Relaxed structures from a DFT study of a vacancy of La in LaAlO3 (R-3c)

They can include metastable forms and reference structures, such as a clean host or a free molecule. Learned potentials proposed many of the starting structures, and made any amorphous part.

A periodic cell (Al32La31O96, charge -1, net moment 2 μB), relaxed in HSE06:
159
Lattice="0 0 -13.0697 0 -12.3752 4.3566 -10.7172 6.1876 4.3566" pbc="T T T"
Al -0.048 -6.18 -10.86
La -2.61 -4.575 -9.864
O -1.218 -7.156 -9.778
O -3.929 -2.446 -9.756
La -0.039 -0.063 -9.801
O -2.827 0.011 -9.807
O -6.558 2.141 -9.777
O -0.128 -4.716 -9.716
O -1.302 -2.159 -9.732
Al -2.675 1.545 -8.717
Al -8.016 1.597 -8.743
O -4.152 0.922 -7.665
O -1.443 -8.697 -7.603
O -2.501 -6.207 -7.615
O -4.127 -4.025 -7.6
O -1.441 -3.729 -7.638
O -5.224 -1.553 -7.608
La -2.672 -1.564 -7.634
O -6.866 0.609 -7.574
O -1.461 0.622 -7.589
O -7.824 3.094 -7.624
O -9.486 5.255 -7.602
Al -5.357 -9.278 -6.535
Al -8.029 -4.658 -6.525
Al -2.672 -4.649 -6.543
Al -5.37 0.003 -6.525
Al -0.004 -0.001 -6.538
Al -8.016 4.591 -6.505
O -3.896 -9.895 -5.481
La -2.67 -7.73 -5.452
O -6.568 -5.256 -5.49
O -1.226 -5.265 -5.473
O -9.24 -0.621 -5.526
O -3.906 -0.608 -5.464
O -5.524 1.556 -5.456
O -1.211 -10.214 -5.406
O -5.524 -7.744 -5.435
O -0.157 -7.734 -5.448
O -9.24 -5.566 -5.366
O -3.907 -5.58 -5.427
La -10.696 -3.094 -5.446
O -8.163 -3.094 -5.446
La -5.335 -3.094 -5.445
O -2.837 -3.094 -5.445
La 0 -3.094 -5.445
O -6.568 -0.931 -5.401
O -1.226 -0.923 -5.418
La -2.67 1.541 -5.438
La -8.07 1.578 -5.448
O -9.213 3.755 -5.339
Al -5.37 -6.191 -4.366
Al -0.003 -6.187 -4.353
Al -8.028 -1.53 -4.366
Al -10.714 3.092 -4.409
Al -5.357 3.09 -4.356
Al -2.672 -1.538 -4.347
La -5.338 -9.281 -3.267
O -2.532 -9.282 -3.267
La -0.002 -9.281 -3.267
O -6.865 -6.797 -3.316
O -1.461 -6.81 -3.302
La -7.998 -4.583 -3.261
O -5.223 -4.634 -3.283
La -2.671 -4.624 -3.256
O -1.441 -2.458 -3.252
O -9.49 -2.175 -3.321
O -4.127 -2.162 -3.291
La -10.716 0.019 -3.256
O -7.898 0.006 -3.278
La -5.353 -0.005 -3.26
O -2.501 0.019 -3.277
O -6.811 2.469 -3.307
O -10.569 4.642 -3.256
La -8.056 4.63 -3.26
O -4.151 -7.11 -3.227
O -10.514 -4.694 -3.239
O -6.803 -2.446 -3.225
O -9.485 2.183 -3.218
O -4.131 2.153 -3.244
Al -2.675 -7.733 -2.174
Al -10.71 -3.108 -2.172
Al -5.349 -3.086 -2.171
Al -8.034 1.548 -2.184
Al -2.678 1.545 -2.174
O -8.236 -6.169 -1.153
O -1.302 -4.029 -1.159
O -0.126 -1.473 -1.173
O -0.157 -10.829 -1.086
O -3.896 -8.668 -1.053
O -6.558 -8.329 -1.114
O -1.211 -8.349 -1.128
La -5.329 -6.164 -1.079
O -2.827 -6.199 -1.083
La -0.038 -6.126 -1.089
O -6.592 -4.025 -1.07
O -9.251 -3.677 -1.116
O -3.929 -3.743 -1.135
O -5.521 -1.557 -1.063
La -8.028 -1.537 -1.071
O -9.259 0.619 -1.056
O -3.892 0.596 -1.065
O -6.576 0.914 -1.135
O -8.169 3.094 -1.089
La -5.36 3.094 -1.089
La -2.61 -1.613 -1.027
Al -8.048 -4.638 -0.013
Al -2.636 -4.613 0.017
Al -5.348 0.001 0.001
Al -0.048 -0.008 -0.031
Al -8.034 4.639 0.007
O -4.141 -5.296 1.036
O -1.471 -0.583 1.05
O -9.484 4.004 1.041
O -1.443 -9.866 1.069
O -5.201 -7.754 1.111
La -2.7 -7.729 1.089
O -6.823 -5.591 1.094
O -1.47 -5.604 1.129
O -9.495 -5.261 1.05
O -7.878 -3.094 1.089
La -5.322 -3.094 1.089
O -2.695 -3.094 1.089
O -9.495 -0.927 1.129
O -4.141 -0.892 1.142
O -6.823 -0.597 1.084
O -10.569 1.545 1.078
La -2.7 1.541 1.09
La -8.056 1.557 1.083
O -5.201 1.566 1.068
O -6.811 3.718 1.129
La -10.716 6.169 1.079
Al -5.348 -6.189 2.178
Al -8.047 -1.55 2.191
Al -2.636 -1.574 2.162
Al -10.714 3.095 2.231
O -1.218 -11.407 3.243
O -9.259 -6.807 3.235
O -3.892 -6.784 3.243
O -5.521 -4.631 3.242
O -6.592 -2.164 3.248
O -9.213 2.432 3.162
O -2.866 -9.282 3.268
O -6.576 -7.102 3.313
La -8.028 -4.651 3.25
O -9.251 -2.511 3.294
O -8.235 -0.019 3.331
La -5.329 -0.024 3.257
La -8.07 4.61 3.271
Al -5.349 -3.102 4.349
Al -2.678 -7.733 4.353
Al -10.71 -3.08 4.351
O -4.131 -8.341 5.423
La -5.352 -6.183 5.438
O -6.802 -3.742 5.403
La -7.998 -1.605 5.439
O -10.514 -1.495 5.418
O -9.485 0.933 5.426
O -7.898 -6.194 5.456
O -9.49 -4.013 5.499

A periodic cell (Al32La31O96, charge -2, net moment 1 μB), relaxed in HSE06:
159
Lattice="0 0 -13.0697 0 -12.3752 4.3566 -10.7172 6.1876 4.3566" pbc="T T T"
La -2.594 -4.585 -9.87
O -2.825 0.049 -9.864
La -0.034 -0.055 -9.803
O -1.238 -7.079 -9.749
O -0.115 -4.682 -9.748
O -3.929 -2.409 -9.727
O -1.305 -2.13 -9.714
O -6.583 2.219 -9.739
Al -0.002 -3.098 -8.762
Al -2.674 1.542 -8.715
O -1.451 -3.772 -7.669
O -4.117 0.872 -7.679
O -1.438 -8.724 -7.637
La -0.003 -6.175 -7.641
O -4.133 -4.062 -7.624
La -2.68 -1.568 -7.638
O -6.777 0.593 -7.64
O -1.445 0.587 -7.627
O -7.835 3.054 -7.558
La -5.358 3.067 -7.628
O -9.489 5.225 -7.622
O -2.525 -6.252 -7.547
O -5.219 -1.599 -7.549
Al -8.035 -4.652 -6.528
Al -2.679 -4.648 -6.541
Al -10.714 0.046 -6.549
Al -5.366 0.004 -6.531
Al -0.002 -0.002 -6.542
Al -8.017 4.592 -6.503
O -5.513 -7.691 -5.507
O -0.156 -7.697 -5.504
O -6.573 -5.216 -5.461
La -10.709 -3.057 -5.455
O -8.172 -3.062 -5.499
La -5.349 -3.085 -5.457
O -2.832 -3.05 -5.509
La -8.123 1.568 -5.505
O -5.518 1.596 -5.515
O -1.226 -10.167 -5.384
O -3.911 -9.867 -5.447
La -2.674 -7.724 -5.446
O -3.909 -5.53 -5.387
O -1.233 -5.23 -5.447
La -0.002 -3.096 -5.446
O -6.594 -0.878 -5.387
O -1.237 -0.865 -5.387
O -9.281 -0.63 -5.433
O -3.924 -0.581 -5.427
La -2.678 1.545 -5.444
O -9.24 -5.543 -5.328
O -9.225 3.801 -5.316
Al -5.374 -6.191 -4.364
Al -0.008 -6.19 -4.351
Al -8.039 -1.54 -4.359
Al -5.366 3.084 -4.358
Al -2.681 -1.546 -4.347
O -6.874 -6.846 -3.355
La -0.003 -9.28 -3.262
O -4.158 -7.153 -3.253
O -1.475 -6.858 -3.346
La -8.011 -4.592 -3.268
La -2.668 -4.636 -3.25
O -6.794 -2.484 -3.267
O -1.436 -2.494 -3.289
O -9.48 -2.24 -3.322
O -4.13 -2.227 -3.331
La -5.367 -0.013 -3.268
La -0.011 -0.022 -3.28
O -4.142 2.111 -3.266
O -6.818 2.425 -3.339
La -8.053 4.62 -3.255
O -2.533 -9.326 -3.207
O -10.531 -4.736 -3.18
O -5.24 -4.688 -3.214
O -7.905 -0.048 -3.205
O -2.531 -0.049 -3.198
O -9.484 2.151 -3.243
O -10.581 4.594 -3.195
Al -2.674 -7.733 -2.171
Al -10.714 -3.109 -2.17
Al -5.353 -3.09 -2.176
Al -8.038 1.546 -2.188
Al -2.685 1.537 -2.177
Al -0.004 -3.097 -2.129
O -0.141 -10.78 -1.159
O -8.221 -6.132 -1.209
O -0.132 -1.448 -1.216
O -6.564 -8.294 -1.087
O -1.215 -8.307 -1.1
La -5.331 -6.161 -1.08
O -2.833 -6.159 -1.142
O -1.318 -3.988 -1.143
O -9.269 -3.659 -1.075
O -3.943 -3.711 -1.104
La -8.036 -1.534 -1.078
O -5.502 -1.509 -1.147
O -6.579 0.953 -1.11
O -8.169 3.137 -1.147
La -5.362 3.095 -1.091
O -3.896 -8.629 -1.018
O -6.605 -3.968 -1.036
La -2.62 -1.609 -1.029
O -9.263 0.663 -1.025
O -3.897 0.66 -1.019
Al -0.007 -9.275 -0.001
Al -8.052 -4.643 -0.008
Al -2.642 -4.614 0.014
Al -5.353 -0.004 -0.004
Al -0.055 -0.005 -0.032
Al -8.04 4.639 0.007
O -1.47 -9.957 1.008
O -9.492 -5.321 1.016
O -4.137 -5.34 1.013
O -6.816 -0.677 1.013
O -1.48 -0.616 1.021
O -9.488 3.964 1.016
La -2.681 -7.735 1.089
O -6.815 -5.622 1.064
O -1.464 -5.626 1.09
La -5.328 -3.095 1.093
O -2.704 -3.13 1.137
O -9.492 -0.968 1.091
O -4.14 -0.931 1.107
O -10.581 1.5 1.133
La -8.057 1.537 1.103
O -5.227 1.512 1.143
La -2.705 1.535 1.093
O -6.81 3.684 1.094
O -5.211 -7.797 1.169
O -7.904 -3.149 1.163
Al -5.351 -6.189 2.179
Al -2.646 -1.574 2.163
Al -8.042 -1.55 2.182
Al -5.367 3.097 2.181
O -2.847 -9.235 3.197
O -5.522 -4.593 3.187
O -8.16 0.034 3.193
O -9.231 2.446 3.177
O -1.222 -11.378 3.263
O -6.586 -7.059 3.338
O -9.27 -6.773 3.267
O -3.908 -6.752 3.276
La -8.033 -4.63 3.267
O -9.255 -2.437 3.348
O -6.59 -2.133 3.266
La -5.36 -0.001 3.267
La -10.713 0.102 3.335
La -8.07 4.586 3.268
Al -2.682 -7.728 4.349
Al -5.361 -3.098 4.352
Al -8.08 1.564 4.372
O -4.133 -8.402 5.384
La -5.357 -6.189 5.44
O -6.816 -3.777 5.371
La -8.056 -1.52 5.441
O -9.4 0.736 5.396
O -7.902 -6.239 5.517
O -9.502 -4.07 5.471
O -10.597 -1.611 5.521

A periodic cell (Al32La31O96, charge -3), relaxed in HSE06:
159
Lattice="0 0 -13.0697 0 -12.3752 4.3566 -10.7172 6.1876 4.3566" pbc="T T T"
O -3.946 -2.462 -9.786
O -2.871 0.008 -9.806
O -6.595 2.159 -9.797
O -0.155 -4.708 -9.707
O -1.321 -2.153 -9.708
La -8.123 4.6 -9.735
Al -0.001 -3.094 -8.758
Al -5.358 -3.093 -8.712
O -1.443 -8.658 -7.615
O -2.494 -6.188 -7.621
La 0 -6.176 -7.638
O -4.116 -4.025 -7.619
O -1.428 -3.713 -7.606
La -2.671 -1.553 -7.639
O -5.177 -1.546 -7.614
O -6.765 0.621 -7.636
O -1.436 0.612 -7.619
O -4.101 0.937 -7.618
O -7.81 3.094 -7.625
La -5.365 3.094 -7.624
O -9.387 5.401 -7.623
Al -0.003 -9.29 -6.531
Al -2.681 -4.642 -6.544
Al -10.712 0.043 -6.548
Al -5.365 0.006 -6.532
Al -0.002 0.001 -6.544
Al -8.079 4.625 -6.548
O -3.934 -5.583 -5.458
La -8.123 1.588 -5.514
La -10.711 6.094 -5.514
O -1.238 -10.229 -5.446
O -3.92 -9.883 -5.447
O -5.559 -7.734 -5.444
La -2.676 -7.727 -5.446
O -0.189 -7.746 -5.431
O -1.252 -5.263 -5.447
O -6.606 -5.247 -5.445
O -8.22 -3.094 -5.445
La -5.365 -3.094 -5.446
O -2.872 -3.094 -5.445
La -0.001 -3.094 -5.446
O -6.606 -0.941 -5.447
O -1.252 -0.925 -5.445
O -9.292 -0.64 -5.432
O -3.934 -0.605 -5.434
O -5.56 1.546 -5.446
La -2.676 1.54 -5.446
O -9.242 3.767 -5.35
Al -2.666 -10.833 -4.361
Al -5.365 -6.194 -4.36
Al -8.04 -1.546 -4.355
Al -5.371 3.085 -4.361
Al -0.002 -6.188 -4.347
Al -2.681 -1.546 -4.347
O -2.48 -9.281 -3.268
O -4.101 -7.124 -3.273
O -6.765 -6.808 -3.255
O -1.436 -6.799 -3.272
La -8.06 -4.677 -3.268
O -10.554 -4.62 -3.281
O -5.178 -4.641 -3.279
La -2.671 -4.634 -3.253
O -6.79 -2.474 -3.266
O -1.428 -2.473 -3.285
O -9.471 -2.162 -3.258
O -4.116 -2.161 -3.271
O -7.855 -0.003 -3.265
La -5.363 -0.005 -3.268
O -2.494 0.002 -3.271
La 0 -0.011 -3.253
O -4.121 2.147 -3.266
O -6.793 2.484 -3.265
La -8.049 4.637 -3.282
O -9.47 2.169 -3.247
O -10.543 4.639 -3.249
Al -2.666 -7.729 -2.174
Al -5.358 -3.094 -2.18
Al -8.038 1.547 -2.188
Al -2.683 1.532 -2.174
Al -0.001 -3.094 -2.134
O -1.321 -4.035 -1.184
O -0.155 -1.48 -1.184
O -0.189 -10.817 -1.102
O -3.92 -8.68 -1.088
O -6.595 -8.347 -1.095
O -1.238 -8.335 -1.09
O -8.197 -6.18 -1.073
La -5.361 -6.186 -1.089
O -2.871 -6.197 -1.084
O -6.607 -4.025 -1.088
O -9.279 -3.705 -1.093
O -3.946 -3.726 -1.106
La -8.036 -1.552 -1.089
O -5.549 -1.551 -1.087
O -9.281 0.606 -1.088
O -3.919 0.599 -1.087
O -6.594 0.931 -1.104
O -8.213 3.094 -1.089
La -5.367 3.094 -1.089
La -2.603 -1.599 -1.021
Al -0.003 -9.273 -0.003
Al -8.039 -4.642 0.002
Al -2.646 -4.614 0.013
Al -5.351 -0.002 -0.004
Al -8.038 4.641 0.009
O -1.443 -9.903 1.081
O -5.179 -7.746 1.095
La -2.678 -7.73 1.089
O -6.791 -5.572 1.101
O -1.456 -5.612 1.09
O -9.469 -5.252 1.091
O -4.121 -5.281 1.075
La -10.712 -3.094 1.089
O -7.862 -3.093 1.088
La -5.318 -3.094 1.089
O -2.665 -3.093 1.089
O -9.469 -0.935 1.088
O -4.121 -0.906 1.104
O -6.791 -0.614 1.077
O -1.456 -0.575 1.088
O -10.542 1.55 1.07
La -2.678 1.543 1.089
La -8.049 1.552 1.103
O -5.179 1.56 1.082
O -6.793 3.705 1.087
O -9.47 4.019 1.069
Al -5.351 -6.185 2.182
Al -2.646 -1.574 2.165
Al -8.039 -1.545 2.177
La -2.603 -4.588 3.2
O -9.242 2.42 3.172
O -1.252 -11.432 3.27
O -2.878 -9.282 3.268
O -6.594 -7.119 3.282
O -1.252 -7.131 3.264
O -9.281 -6.795 3.266
O -3.919 -6.787 3.265
La -8.036 -4.635 3.267
O -5.549 -4.637 3.266
O -9.279 -2.483 3.27
O -6.607 -2.163 3.266
O -8.197 -0.008 3.252
La -5.361 -0.002 3.267
La -10.711 0.093 3.335
Al -2.683 -7.719 4.352
Al -8.079 1.563 4.37
Al -10.712 6.145 4.37
O -4.121 -8.334 5.445
O -7.855 -6.184 5.442
La -5.363 -6.182 5.446
O -9.472 -4.025 5.437
O -6.79 -3.712 5.445
La -8.06 -1.51 5.446
O -9.387 0.788 5.445
O -10.554 -1.566 5.458
Al -5.371 -9.272 6.539
Al -8.04 -4.641 6.533
O -9.292 -5.548 7.609
La -10.716 -3.094 7.624

A periodic cell (Al32La31O96, charge -1, net moment 2 μB), relaxed in DD-r2SCAN (22.6% exact exchange):
159
Lattice="0 0 -13.0462 0 -12.3347 4.3487 -10.6821 6.1673 4.3487" pbc="T T T"
Al -0.059 -6.16 -10.836
O -1.236 -7.107 -9.758
La -0.045 -0.062 -9.781
O -2.795 0.01 -9.787
O -6.558 2.162 -9.763
O -0.107 -4.699 -9.7
O -3.937 -2.412 -9.743
O -1.315 -2.176 -9.717
Al -0.003 -3.086 -8.751
Al -2.673 1.54 -8.701
O -1.426 -8.641 -7.589
O -2.532 -6.184 -7.603
La -0.004 -6.149 -7.599
O -4.101 -3.984 -7.588
O -1.424 -3.742 -7.621
La -2.668 -1.558 -7.62
O -5.241 -1.549 -7.596
O -6.835 0.631 -7.562
O -1.444 0.648 -7.578
O -4.127 0.893 -7.647
O -7.825 3.084 -7.61
O -9.454 5.244 -7.591
Al -8.008 -4.644 -6.512
Al -2.669 -4.633 -6.531
Al -5.359 0.003 -6.514
Al -0.009 -0.001 -6.526
Al -7.991 4.572 -6.491
O -3.906 -9.891 -5.469
O -6.569 -5.266 -5.479
O -1.246 -5.277 -5.461
O -9.229 -0.641 -5.519
O -3.916 -0.635 -5.453
O -1.232 -10.153 -5.4
O -5.477 -7.718 -5.425
La -2.668 -7.705 -5.441
O -0.129 -7.709 -5.437
O -9.23 -5.526 -5.353
O -3.916 -5.533 -5.418
La -10.67 -3.084 -5.435
O -8.112 -3.084 -5.435
La -5.323 -3.084 -5.435
O -2.802 -3.084 -5.435
La -0.008 -3.084 -5.435
O -6.569 -0.901 -5.392
O -1.246 -0.891 -5.41
La -2.668 1.537 -5.43
La -8.048 1.574 -5.434
O -5.477 1.551 -5.445
O -9.204 3.766 -5.333
Al -5.359 -6.17 -4.357
Al -8.008 -1.523 -4.359
Al -0.009 -6.166 -4.345
Al -2.669 -1.534 -4.339
Al -5.344 3.081 -4.347
La -5.326 -9.251 -3.261
O -2.559 -9.251 -3.261
La -0.005 -9.251 -3.261
O -6.834 -6.798 -3.308
O -1.443 -6.815 -3.293
La -7.974 -4.562 -3.255
O -5.241 -4.618 -3.275
La -2.668 -4.609 -3.251
O -9.447 -2.193 -3.313
O -4.101 -2.183 -3.283
O -7.909 0.005 -3.271
La -5.337 -0.004 -3.253
O -2.532 0.017 -3.268
La -0.004 -0.019 -3.272
O -6.776 2.433 -3.298
La -8.033 4.618 -3.254
O -4.127 -7.06 -3.223
O -10.511 -4.679 -3.233
O -6.77 -2.414 -3.221
O -1.424 -2.424 -3.249
O -9.441 2.202 -3.215
O -4.105 2.175 -3.239
O -10.57 4.627 -3.25
Al -2.673 -7.708 -2.17
Al -10.68 -3.098 -2.169
Al -5.336 -3.075 -2.165
Al -8.014 1.543 -2.179
Al -2.675 1.541 -2.17
Al -0.003 -3.081 -2.119
O -8.185 -6.149 -1.153
O -1.315 -3.991 -1.154
O -0.107 -1.469 -1.169
O -0.129 -10.793 -1.084
O -3.906 -8.611 -1.053
O -6.558 -8.329 -1.107
O -1.232 -8.35 -1.122
O -2.795 -6.177 -1.084
La -5.319 -6.144 -1.077
La -0.045 -6.106 -1.089
O -6.593 -3.981 -1.068
O -3.937 -3.756 -1.128
O -9.244 -3.693 -1.111
O -5.476 -1.55 -1.064
La -8.01 -1.532 -1.07
O -9.252 0.645 -1.056
O -3.905 0.628 -1.064
O -6.58 0.884 -1.128
O -8.116 3.084 -1.086
La -5.347 3.084 -1.087
La -2.61 -1.605 -1.027
Al -8.028 -4.623 -0.014
Al -2.631 -4.598 0.019
Al -5.336 0.001 0.001
Al -0.059 -0.007 -0.034
Al -8.014 4.624 0.006
O -4.114 -5.301 1.04
O -1.459 -0.599 1.049
O -9.441 3.965 1.042
O -1.426 -9.861 1.068
O -5.22 -7.727 1.107
La -2.694 -7.703 1.086
O -1.459 -5.568 1.126
O -6.788 -5.543 1.09
O -9.452 -5.272 1.05
O -7.893 -3.084 1.088
La -5.316 -3.084 1.088
O -2.709 -3.084 1.088
O -9.452 -0.895 1.126
O -4.115 -0.866 1.136
O -6.788 -0.624 1.085
O -10.57 1.541 1.076
La -8.033 1.55 1.08
La -2.695 1.536 1.09
O -5.22 1.56 1.068
O -6.776 3.735 1.125
Al -5.336 -6.168 2.174
Al -2.631 -1.569 2.156
Al -8.028 -1.544 2.189
O -1.236 -11.396 3.236
O -9.253 -6.813 3.231
O -3.905 -6.795 3.24
La -8.01 -4.635 3.246
O -5.476 -4.618 3.24
La -2.61 -4.562 3.202
O -6.593 -2.186 3.243
O -9.204 2.401 3.16
O -2.827 -9.251 3.262
O -6.58 -7.051 3.304
O -9.244 -2.474 3.286
O -8.185 -0.018 3.329
La -5.32 -0.024 3.252
La -8.048 4.593 3.261
Al -2.675 -7.709 4.346
Al -10.68 -3.069 4.344
Al -5.336 -3.092 4.341
Al -7.991 1.596 4.317
O -4.105 -8.342 5.415
O -7.908 -6.172 5.446
La -5.337 -6.164 5.429
O -6.77 -3.753 5.397
La -7.975 -1.605 5.43
O -10.511 -1.488 5.408
O -9.454 0.924 5.419
O -9.446 -3.974 5.488
Al -5.344 -9.248 6.523

A periodic cell (Al32La31O96, charge -2, net moment 1 μB), relaxed in DD-r2SCAN (22.6% exact exchange):
159
Lattice="0 0 -13.0462 0 -12.3347 4.3487 -10.6821 6.1673 4.3487" pbc="T T T"
La -2.587 -4.573 -9.85
La -0.036 -0.056 -9.782
O -2.781 0.046 -9.841
O -1.252 -7.026 -9.732
O -0.083 -4.664 -9.732
O -3.934 -2.371 -9.715
O -1.313 -2.151 -9.699
O -6.581 2.241 -9.727
Al -0.001 -3.087 -8.747
Al -2.666 1.538 -8.699
O -1.425 -3.787 -7.651
O -4.085 0.84 -7.661
O -1.413 -8.662 -7.623
La -0.002 -6.153 -7.625
O -4.099 -4.016 -7.611
La -2.669 -1.558 -7.623
O -6.738 0.622 -7.624
O -1.42 0.62 -7.613
La -5.34 3.061 -7.615
O -9.451 5.219 -7.609
O -2.552 -6.227 -7.537
O -5.237 -1.591 -7.539
O -7.832 3.047 -7.545
Al -8.008 -4.638 -6.514
Al -2.669 -4.631 -6.529
Al -10.679 0.049 -6.538
Al -5.348 0.005 -6.519
Al -0.001 -0.001 -6.529
Al -7.986 4.574 -6.488
O -5.456 -7.669 -5.491
O -0.118 -7.672 -5.491
O -6.568 -5.23 -5.452
O -8.107 -3.053 -5.485
O -2.787 -3.041 -5.496
La -8.095 1.562 -5.493
O -5.458 1.59 -5.501
O -1.243 -10.101 -5.379
O -3.917 -9.868 -5.436
La -2.667 -7.701 -5.435
O -3.915 -5.48 -5.379
O -1.247 -5.244 -5.436
La -5.331 -3.077 -5.446
La -0.003 -3.087 -5.435
La -10.676 -3.048 -5.445
O -6.592 -0.843 -5.379
O -1.253 -0.83 -5.38
O -9.268 -0.657 -5.425
O -3.929 -0.611 -5.418
La -2.671 1.541 -5.434
O -9.225 -5.498 -5.316
O -9.21 3.816 -5.309
Al -5.357 -6.17 -4.355
Al -8.012 -1.532 -4.351
Al -0.007 -6.168 -4.342
Al -2.671 -1.54 -4.339
Al -5.346 3.076 -4.349
La -0.002 -9.246 -3.255
O -1.448 -6.864 -3.334
O -6.835 -6.847 -3.346
La -7.979 -4.568 -3.261
O -1.412 -2.455 -3.284
O -6.753 -2.444 -3.26
O -9.427 -2.259 -3.312
O -4.094 -2.249 -3.32
La -5.346 -0.007 -3.261
La -0.008 -0.018 -3.273
O -4.108 2.139 -3.26
O -6.774 2.387 -3.329
O -2.561 -9.291 -3.205
O -4.126 -7.096 -3.247
O -10.525 -4.718 -3.176
O -5.256 -4.667 -3.211
La -2.658 -4.619 -3.245
O -7.914 -0.044 -3.202
O -2.559 -0.046 -3.193
O -9.434 2.176 -3.236
O -10.581 4.583 -3.192
La -8.024 4.61 -3.249
Al -2.665 -7.706 -2.167
Al -10.677 -3.098 -2.166
Al -5.333 -3.078 -2.171
Al -8.011 1.542 -2.183
Al -2.675 1.534 -2.173
Al -0.003 -3.085 -2.123
O -0.102 -10.747 -1.152
O -8.162 -6.113 -1.207
O -0.101 -1.443 -1.211
O -6.558 -8.296 -1.082
O -1.232 -8.316 -1.098
La -5.314 -6.143 -1.078
O -2.788 -6.138 -1.138
O -1.327 -3.946 -1.138
O -9.257 -3.677 -1.071
O -3.947 -3.729 -1.098
La -8.012 -1.53 -1.076
O -5.446 -1.504 -1.142
O -6.577 0.918 -1.106
O -8.104 3.125 -1.141
La -5.343 3.084 -1.088
O -3.903 -8.568 -1.019
O -6.602 -3.922 -1.037
La -2.613 -1.604 -1.029
O -9.251 0.692 -1.025
O -3.906 0.693 -1.021
Al -0.005 -9.243 0
Al -8.026 -4.628 -0.008
Al -2.63 -4.598 0.016
Al -5.334 -0.003 -0.003
Al -0.059 -0.003 -0.034
Al -8.013 4.624 0.007
O -1.443 -9.953 1.01
O -9.439 -5.334 1.019
O -4.102 -5.348 1.018
O -6.773 -0.704 1.016
O -1.46 -0.633 1.022
O -9.436 3.922 1.019
La -2.669 -7.706 1.088
O -6.773 -5.57 1.061
O -1.446 -5.586 1.088
La -5.316 -3.082 1.092
O -2.715 -3.117 1.134
O -9.442 -0.931 1.091
O -4.106 -0.898 1.104
O -10.58 1.499 1.129
La -8.027 1.535 1.101
O -5.244 1.509 1.138
La -2.693 1.532 1.093
O -6.766 3.707 1.092
O -5.23 -7.767 1.165
O -7.914 -3.135 1.158
Al -5.333 -6.167 2.175
Al -2.634 -1.567 2.158
Al -8.017 -1.543 2.181
Al -5.348 3.086 2.177
O -2.799 -9.206 3.195
O -5.466 -4.579 3.186
O -8.098 0.033 3.194
O -9.218 2.413 3.176
O -1.235 -11.369 3.256
O -6.586 -7.003 3.328
O -9.258 -6.784 3.262
O -3.916 -6.766 3.272
La -8.008 -4.617 3.262
O -9.244 -2.398 3.339
O -6.588 -2.159 3.261
La -5.344 -0.003 3.262
La -10.679 0.099 3.328
La -8.043 4.569 3.261
Al -2.672 -7.703 4.342
Al -5.341 -3.088 4.344
Al -8.053 1.561 4.367
O -4.097 -8.405 5.38
La -5.337 -6.166 5.43
O -6.772 -3.795 5.366
La -8.024 -1.518 5.433
O -9.355 0.717 5.39
O -7.913 -6.215 5.504
O -9.45 -4.023 5.463
O -10.594 -1.6 5.506
